Relaxed point defects in La15Ni8O32 (Cm)

Each is one defect in a periodic cell, named by the atoms that it adds and removes. Nearby atoms may have rearranged, and its site needn't be the most stable one. Unless it was free, the lattice is the bulk crystal's, which may come from another functional.

One interstitial B atom (BLa30Ni16O64, net moment 21 μB), relaxed in r2SCAN with the lattice free:
111
Lattice="0.0282 10.9058 0.0108 8.5984 -27.2354 6.6878 11.9619 -27.2403 -6.6138" pbc="T T T"
O 11.578 -24.796 -6.394
O 10.682 -16.452 -4.665
O 13.961 -27.085 -4.516
La 10.327 -13.541 -4.468
La 10.334 -19.058 -4.403
O 14.076 -32.582 -4.321
O 10.578 -22.141 -4.265
O 8.269 -9.595 -4.088
O 8.178 -15.025 -4.026
O 8.199 -17.774 -3.894
O 8.102 -12.302 -3.739
O 12.611 -29.869 -3.266
O 12.512 -24.38 -3.212
Ni 9.249 -16.334 -3.057
O 15.905 -35.582 -3.044
O 15.953 -29.961 -2.986
O 5.778 -8.206 -2.994
O 5.782 -2.912 -2.943
La 12.377 -27.277 -2.788
Ni 9.119 -21.785 -2.809
La 12.306 -21.75 -2.673
O 10.244 -20.281 -2.27
O 10.231 -14.849 -2.182
O 10.298 -17.643 -2.079
La 7.996 -13.808 -1.811
La 8.166 -19.079 -1.693
O 4.459 -0.118 -1.603
O 7.466 -10.536 -1.534
O 14.943 -38.23 -1.383
O 17.996 -38.002 -1.4
Ni 11.403 -24.445 -1.411
O 7.78 -16.267 -1.391
O 4.646 -5.599 -1.399
O 15.095 -32.78 -1.299
O 9.922 -22.995 -1.345
O 18.292 -43.462 -1.162
Ni 11.316 -19.073 -1.234
La 14.635 -35.426 -1.062
La 4.293 -8.163 -1.102
La 4.271 -2.686 -1.12
La 14.616 -29.891 -1.048
O 12.524 -25.896 -0.701
O 12.63 -31.276 -0.647
O 12.512 -28.606 -0.572
O 12.674 -23.208 -0.599
O 2.3 -4.058 -0.599
O 2.175 1.367 -0.524
O 2.267 4.018 -0.488
O 2.108 -1.376 -0.442
La 10.372 -27.243 0.011
B 9.72 -23.167 0.022
O 16.982 -35.331 0.133
O 17.008 -40.669 0.207
Ni 13.575 -32.686 0.247
O 6.737 -13.661 0.176
O 20.18 -46.135 0.276
Ni 13.517 -27.221 0.295
O 6.848 -7.958 0.253
Ni 3.223 0.006 0.318
Ni 3.186 -5.462 0.371
O 10.216 -24.435 0.465
O 10.177 -18.767 0.511
La 6.39 -16.366 0.538
La 6.497 -10.957 0.522
La 16.725 -43.637 0.593
La 16.729 -38.168 0.58
O 8.957 -22.455 0.878
O 4.419 -9.558 0.958
O 14.58 -36.755 1.091
O 14.64 -31.312 1.072
O 4.354 -4.088 1.073
O 4.352 -1.346 1.069
O 14.594 -34.039 1.191
O 14.53 -28.577 1.226
O 4.29 -6.826 1.172
La 2.167 -2.852 1.618
La 2.16 2.782 1.65
La 12.407 -30.144 1.656
La 12.507 -24.412 1.704
O 8.764 -16.297 1.763
O 12.068 -27.015 1.942
Ni 15.649 -40.863 1.973
Ni 15.72 -35.425 1.951
Ni 5.334 -13.618 1.987
Ni 5.399 -8.202 1.979
La 8.574 -18.895 2.192
O 12.344 -32.612 2.307
La 8.506 -13.706 2.262
O 6.615 -9.587 2.612
O 6.408 -14.963 2.838
O 6.498 -12.263 2.777
O 6.38 -17.755 2.922
La 14.593 -38.068 3.312
La 14.591 -32.721 3.349
La 4.315 -10.88 3.284
La 4.341 -5.428 3.34
O 11.182 -29.803 3.614
O 11.2 -24.476 3.64
Ni 7.516 -16.335 3.661
Ni 7.447 -21.784 3.805
La 10.805 -27.229 3.941
O 8.772 -20.399 4.12
O 8.672 -23.209 4.231
La 10.752 -21.845 4.155
O 8.698 -25.876 4.363
O 8.706 -17.694 4.382
La 6.616 -19.16 5.043
La 6.589 -13.602 5.052
Ni 9.66 -24.49 5.331
Ni 9.694 -19.098 5.292
La 8.632 -16.355 6.645
